Relaxed surfaces of Pd7Se4 (P21212)

Miller indices refer to the conventional cell with roughly a = 7.0 Å, b = 10.4 Å, c = 5.3 Å. A slab's termination, or an adsorbate's site, needn't be the most stable one. Unless it was free, the lattice is the bulk crystal's, which may come from another functional.

A (001) slab (28 Pd and 16 Se atoms), relaxed in r2SCAN:
44
Lattice="7.0384 0 0 0 10.36 0 0 0 24.8797" pbc="T T F"
Se 3.519 0 7.231
Se 1.571 4.091 7.948
Se 5.467 6.269 7.948
Se 0 0 8.217
Pd 1.985 1.736 8.261
Pd 5.054 8.624 8.261
Pd 6.188 4.021 8.94
Pd 3.519 5.18 8.95
Pd 0.851 6.339 8.94
Pd 4.817 0.949 9.056
Pd 2.221 9.411 9.056
Pd 1.472 4.128 10.54
Pd 5.566 6.232 10.54
Pd 0 0 10.717
Se 5.9 2.344 10.719
Se 1.139 8.016 10.719
Pd 2.599 1.287 10.812
Pd 4.439 9.073 10.812
Se 3.519 5.18 11.555
Se 0 5.18 12.304
Pd 4.185 2.861 12.418
Pd 2.854 7.499 12.418
Pd 0.666 2.319 12.461
Pd 6.373 8.041 12.461
Se 3.519 0 12.576
Se 0 0 13.325
Pd 6.118 3.893 14.067
Pd 0.92 6.467 14.067
Se 2.38 2.836 14.161
Pd 3.519 5.18 14.162
Se 4.658 7.524 14.161
Pd 4.991 1.052 14.34
Pd 2.047 9.308 14.34
Pd 1.298 4.231 15.823
Pd 5.74 6.129 15.823
Pd 0 0 15.93
Pd 2.669 1.159 15.939
Pd 4.37 9.201 15.939
Pd 5.504 3.444 16.619
Pd 1.534 6.916 16.619
Se 3.519 5.18 16.663
Se 5.09 1.089 16.931
Se 1.948 9.271 16.931
Se 0 5.18 17.649

A (001) slab (28 Pd and 16 Se atoms), relaxed in r2SCAN:
44
Lattice="7.0384 0 0 0 10.36 0 0 0 23.3093" pbc="T T F"
Se 6.194 2.309 7.205
Se 0.845 8.051 7.205
Pd 0 0 7.439
Pd 1.351 3.936 7.353
Pd 5.687 6.424 7.353
Pd 2.343 1.383 7.476
Pd 4.695 8.977 7.476
Se 3.519 5.18 7.965
Pd 4.29 2.834 8.847
Pd 2.748 7.526 8.847
Se 0 5.18 8.933
Se 3.519 0 8.97
Pd 0.564 2.24 9.241
Pd 6.475 8.12 9.241
Se 0 0 10.226
Pd 3.519 5.18 10.564
Se 2.458 2.837 10.669
Pd 6.128 3.876 10.746
Pd 0.911 6.484 10.746
Se 4.581 7.523 10.669
Pd 4.824 0.95 10.896
Pd 2.214 9.41 10.896
Pd 1.305 4.23 12.413
Pd 5.733 6.13 12.413
Pd 2.609 1.304 12.563
Se 5.977 2.343 12.64
Se 1.061 8.017 12.64
Pd 4.43 9.056 12.563
Pd 0 0 12.745
Se 3.519 5.18 13.083
Pd 4.083 2.94 14.068
Pd 2.955 7.42 14.068
Se 0 5.18 14.339
Se 3.519 0 14.377
Pd 0.771 2.346 14.462
Pd 6.267 8.014 14.462
Se 0 0 15.345
Pd 5.862 3.797 15.833
Pd 1.176 6.563 15.833
Pd 3.519 5.18 15.87
Pd 4.87 1.244 15.957
Pd 2.168 9.116 15.957
Se 2.675 2.871 16.105
Se 4.364 7.489 16.105

A (101) slab (42 Pd and 24 Se atoms), relaxed in r2SCAN:
66
Lattice="8.8108 0 0 0 10.36 0 0 0 27.9042" pbc="T T F"
Se 8.023 2.721 7.448
Pd 0.175 4.837 8.238
Se 1.04 7.227 8.308
Pd 6.073 4.01 8.47
Se 4.041 5.39 8.643
Pd 3.372 7.899 8.584
Pd 0.707 1.153 8.723
Se 2.872 10.296 8.941
Pd 6.795 1.395 9.124
Pd 4.228 1.927 9.515
Pd 2.353 3.926 9.685
Pd 8.715 8.851 9.791
Se 7.401 5.292 10.148
Pd 6.351 7.527 10.535
Pd 0.931 6.206 10.558
Se 6.845 10.014 10.7
Se 0.912 2.375 10.821
Pd 3.708 6.531 10.783
Pd 4.449 9.727 10.896
Pd 1.769 0.074 11.318
Pd 7.387 2.941 11.309
Se 4.958 3.027 11.497
Pd 3.097 4.378 12.35
Pd 5.882 5.285 12.295
Se 2.963 8.24 12.304
Pd 0.479 8.031 12.583
Pd 6.746 0.815 12.879
Se 0.91 5.327 12.877
Pd 4.037 1.37 12.953
Se 6.839 7.479 13.053
Pd 1.408 2.358 13.194
Se 0.278 0.046 13.461
Pd 8.002 3.904 13.856
Pd 5.3 9.084 14.048
Se 4.213 5.226 14.443
Pd 3.083 7.538 14.71
Se 6.463 2.299 14.851
Se 3.582 0.147 15.027
Pd 6.556 5.995 15.025
Pd 0.454 6.55 14.951
Pd 4.013 2.851 15.321
Pd 7.421 0.105 15.609
Se 1.529 3.06 15.601
Pd 1.395 9.558 15.555
Se 8.344 8.207 16.407
Pd 2.722 5.254 16.586
Pd 5.915 8.121 16.596
Pd 0.042 4.547 17.008
Pd 0.783 1.351 17.121
Se 3.58 7.555 17.084
Se 6.458 4.834 17.204
Pd 3.561 1.026 17.346
Pd 6.951 2.347 17.369
Se 5.901 0.112 17.756
Pd 4.588 3.67 18.113
Pd 2.138 9.106 18.219
Pd 0.264 7.107 18.389
Pd 6.507 6.575 18.78
Se 1.62 5.116 18.963
Pd 3.785 6.333 19.182
Se 0.45 0.21 19.261
Pd 1.119 2.719 19.32
Pd 7.229 9.19 19.435
Se 3.452 2.047 19.596
Pd 4.317 10.017 19.666
Se 5.279 7.901 20.457

A (221) slab (70 Pd and 40 Se atoms), relaxed in r2SCAN with the first 39 atoms held:
110
Lattice="12.5247 0 0 3.9553 12.0938 0 0 0 27.5951" pbc="T T F"
Se 10.877 0.566 11.539
Pd 12.214 9.704 11.518
Pd 6.629 9.805 11.489
Pd 13.494 3.609 11.607
Pd 11.398 5.479 11.62
Pd 6.555 3.638 11.709
Se 6.592 7.41 11.977
Se 12.854 7.41 11.977
Se 3.499 9.173 12.243
Se 4.614 2.161 12.415
Pd 0.633 1.001 12.707
Pd 10.877 2.863 12.801
Pd 3.017 6.855 12.916
Pd 14.31 10.718 13.09
Se 9.684 8.58 13.321
Se 2.041 4.668 13.493
Pd 6.211 0.456 13.556
Pd 4.956 10.505 13.631
Pd 4.614 4.508 13.704
Pd 8.228 10.467 13.701
Pd 8.595 6.431 13.831
Pd 2.674 2.357 14.04
Se 7.188 4.416 13.953
Pd 8.259 2.256 14.07
Se 10.877 5.211 14.09
Pd 13.494 8.254 14.159
Pd 11.398 10.124 14.171
Pd 6.555 8.283 14.26
Se 6.592 12.056 14.528
Se 12.854 12.055 14.528
Se 12.069 1.724 14.794
Se 4.614 6.806 14.966
Pd 13.158 5.647 15.258
Pd 10.877 7.509 15.352
Pd 15.542 11.501 15.467
Pd 10.355 3.27 15.641
Se 5.729 1.132 15.873
Se 14.565 9.314 16.044
Pd 6.211 5.102 16.108
Se 7.46 11.953 7.397
Se 13.618 11.295 8.196
Pd 1.822 1.327 8.286
Se 5.981 7.487 8.251
Pd 6.908 9.772 8.268
Pd 8.257 1.119 8.738
Pd 4.96 1.234 8.693
Pd 9.987 3.307 8.678
Se 10.943 7.234 8.701
Pd 8.407 7.363 8.846
Pd 12.466 9.194 8.853
Pd 6.4 5.231 9.002
Pd 11.256 0.886 9.114
Pd 12.012 5.103 9.063
Se 14.776 8.08 9.073
Pd 10.525 11.119 9.144
Se 6.642 2.832 9.346
Pd 4.757 11.108 9.27
Se 12.76 2.808 9.362
Se 3.531 4.583 9.61
Se 8.694 9.622 9.911
Pd 4.57 8.423 10.073
Pd 14.766 10.273 10.253
Pd 3.091 2.312 10.444
Pd 14.311 6.073 10.489
Se 9.639 3.948 10.895
Se 2.077 0.063 10.959
Pd 10.224 7.889 10.985
Pd 8.195 5.821 11.148
Pd 4.89 5.87 11.148
Pd 8.61 11.965 11.19
Pd 8.587 1.782 11.327
Se 11.143 11.85 11.4
Pd 4.602 9.112 16.128
Pd 1.001 3.057 16.2
Pd 4.344 3.051 16.186
Pd 8.625 11.008 16.325
Se 7.184 9.021 16.509
Pd 2.705 6.991 16.612
Pd 8.282 6.887 16.661
Se 10.981 9.989 16.714
Pd 9.564 0.763 16.804
Pd 2.761 0.851 16.839
Pd 7.426 2.688 16.758
Se 2.705 4.579 17.018
Se 8.992 4.602 17.171
Se 12.003 6.319 17.324
Se 4.696 11.609 17.36
Pd 6.81 0.09 17.92
Pd 13.089 10.251 17.916
Pd 11.341 4.062 18.172
Pd 10.441 8.057 18.151
Pd 5.987 9.873 18.478
Pd 13.515 7.622 18.647
Pd 0.628 1.721 18.703
Se 10.656 1.582 18.846
Pd 6.635 4.869 18.769
Pd 4.463 3.337 18.892
Pd 3.725 8.42 18.862
Pd 8.196 11.327 18.987
Pd 15.504 11.31 19.018
Pd 7.069 7.554 19.12
Se 3.079 1.387 19.237
Pd 8.792 3.175 19.233
Pd 9.262 5.945 19.232
Se 6.572 2.172 19.268
Pd 2.61 5.338 19.292
Se 4.901 6.376 19.583
Se 8.849 9.084 19.671
Se 13.186 3.95 19.783
Se 14.37 9.43 20.045

A (100) slab (56 Pd and 32 Se atoms), relaxed in r2SCAN with the first 36 atoms held:
88
Lattice="10.36 0 0 0 10.6002 0 0 0 28.3568" pbc="T T F"
Se 0 1.74 11.988
Se 5.18 2.65 11.988
Pd 0 4.362 11.988
Se 0 7.04 11.988
Se 5.18 7.95 11.988
Pd 0 9.662 11.988
Pd 8.015 2.684 12.596
Pd 8.015 7.984 12.596
Pd 3.804 0.86 12.874
Pd 3.804 6.16 12.874
Se 2.276 4.323 13.217
Se 2.276 9.623 13.217
Pd 6.038 4.515 13.316
Pd 6.038 9.815 13.316
Pd 0.858 0.785 14.178
Pd 0.858 6.086 14.178
Se 7.456 0.977 14.278
Se 7.456 6.277 14.278
Pd 8.984 4.441 14.621
Pd 8.984 9.741 14.621
Pd 2.835 2.616 14.898
Pd 2.835 7.916 14.898
Pd 5.18 0.938 15.507
Se 0 2.65 15.507
Se 5.18 3.56 15.507
Pd 5.18 6.238 15.507
Se 0 7.95 15.507
Se 5.18 8.86 15.507
Pd 7.525 2.616 16.116
Pd 7.525 7.916 16.116
Pd 1.376 4.441 16.393
Pd 1.376 9.741 16.393
Se 2.904 0.977 16.736
Se 2.904 6.277 16.736
Pd 9.502 0.785 16.836
Pd 9.502 6.086 16.836
Se 7.241 0.984 7.273
Se 7.34 6.198 7.323
Pd 0.955 6.097 7.386
Pd 8.82 9.839 7.728
Pd 9.021 4.518 7.8
Pd 2.849 2.746 8.122
Pd 2.917 7.891 8.105
Se 0.207 2.597 8.175
Se 10.326 8.012 8.36
Se 5.145 3.569 8.495
Se 5.131 8.904 8.479
Pd 5.17 0.842 8.57
Pd 5.229 6.087 8.562
Pd 7.526 2.631 9.016
Pd 7.466 7.936 9.024
Pd 1.25 4.421 9.447
Pd 1.302 9.717 9.353
Se 2.854 0.919 9.712
Pd 9.543 0.885 9.715
Se 2.835 6.189 9.776
Pd 9.452 6.196 9.825
Pd 4.332 4.48 10.688
Se 8.12 9.668 10.731
Pd 4.316 9.785 10.68
Se 8.097 4.319 10.752
Pd 6.567 0.886 11.094
Pd 6.564 6.17 11.103
Pd 2.334 2.654 11.385
Pd 2.327 7.968 11.379
Pd 4.143 9.652 17.529
Pd 4.35 4.48 17.692
Se 7.918 4.476 17.731
Se 8.066 9.523 17.944
Pd 6.476 0.756 18.129
Pd 6.426 6.377 18.08
Pd 2.467 2.671 18.442
Pd 2.411 7.885 18.551
Pd 10.339 4.383 18.949
Se 10.233 1.753 18.989
Se 0.124 6.876 19.018
Pd 0.105 9.751 18.995
Se 5.261 2.589 19.139
Pd 8.001 2.679 19.327
Pd 5.868 8.949 19.324
Pd 8.288 7.712 19.601
Pd 4.019 0.52 19.721
Pd 3.809 5.895 19.912
Pd 6.205 4.599 20.11
Se 2.059 4.19 20.27
Se 2.263 9.566 20.357
Pd 1.576 1.352 20.645
Se 5.937 6.966 20.66
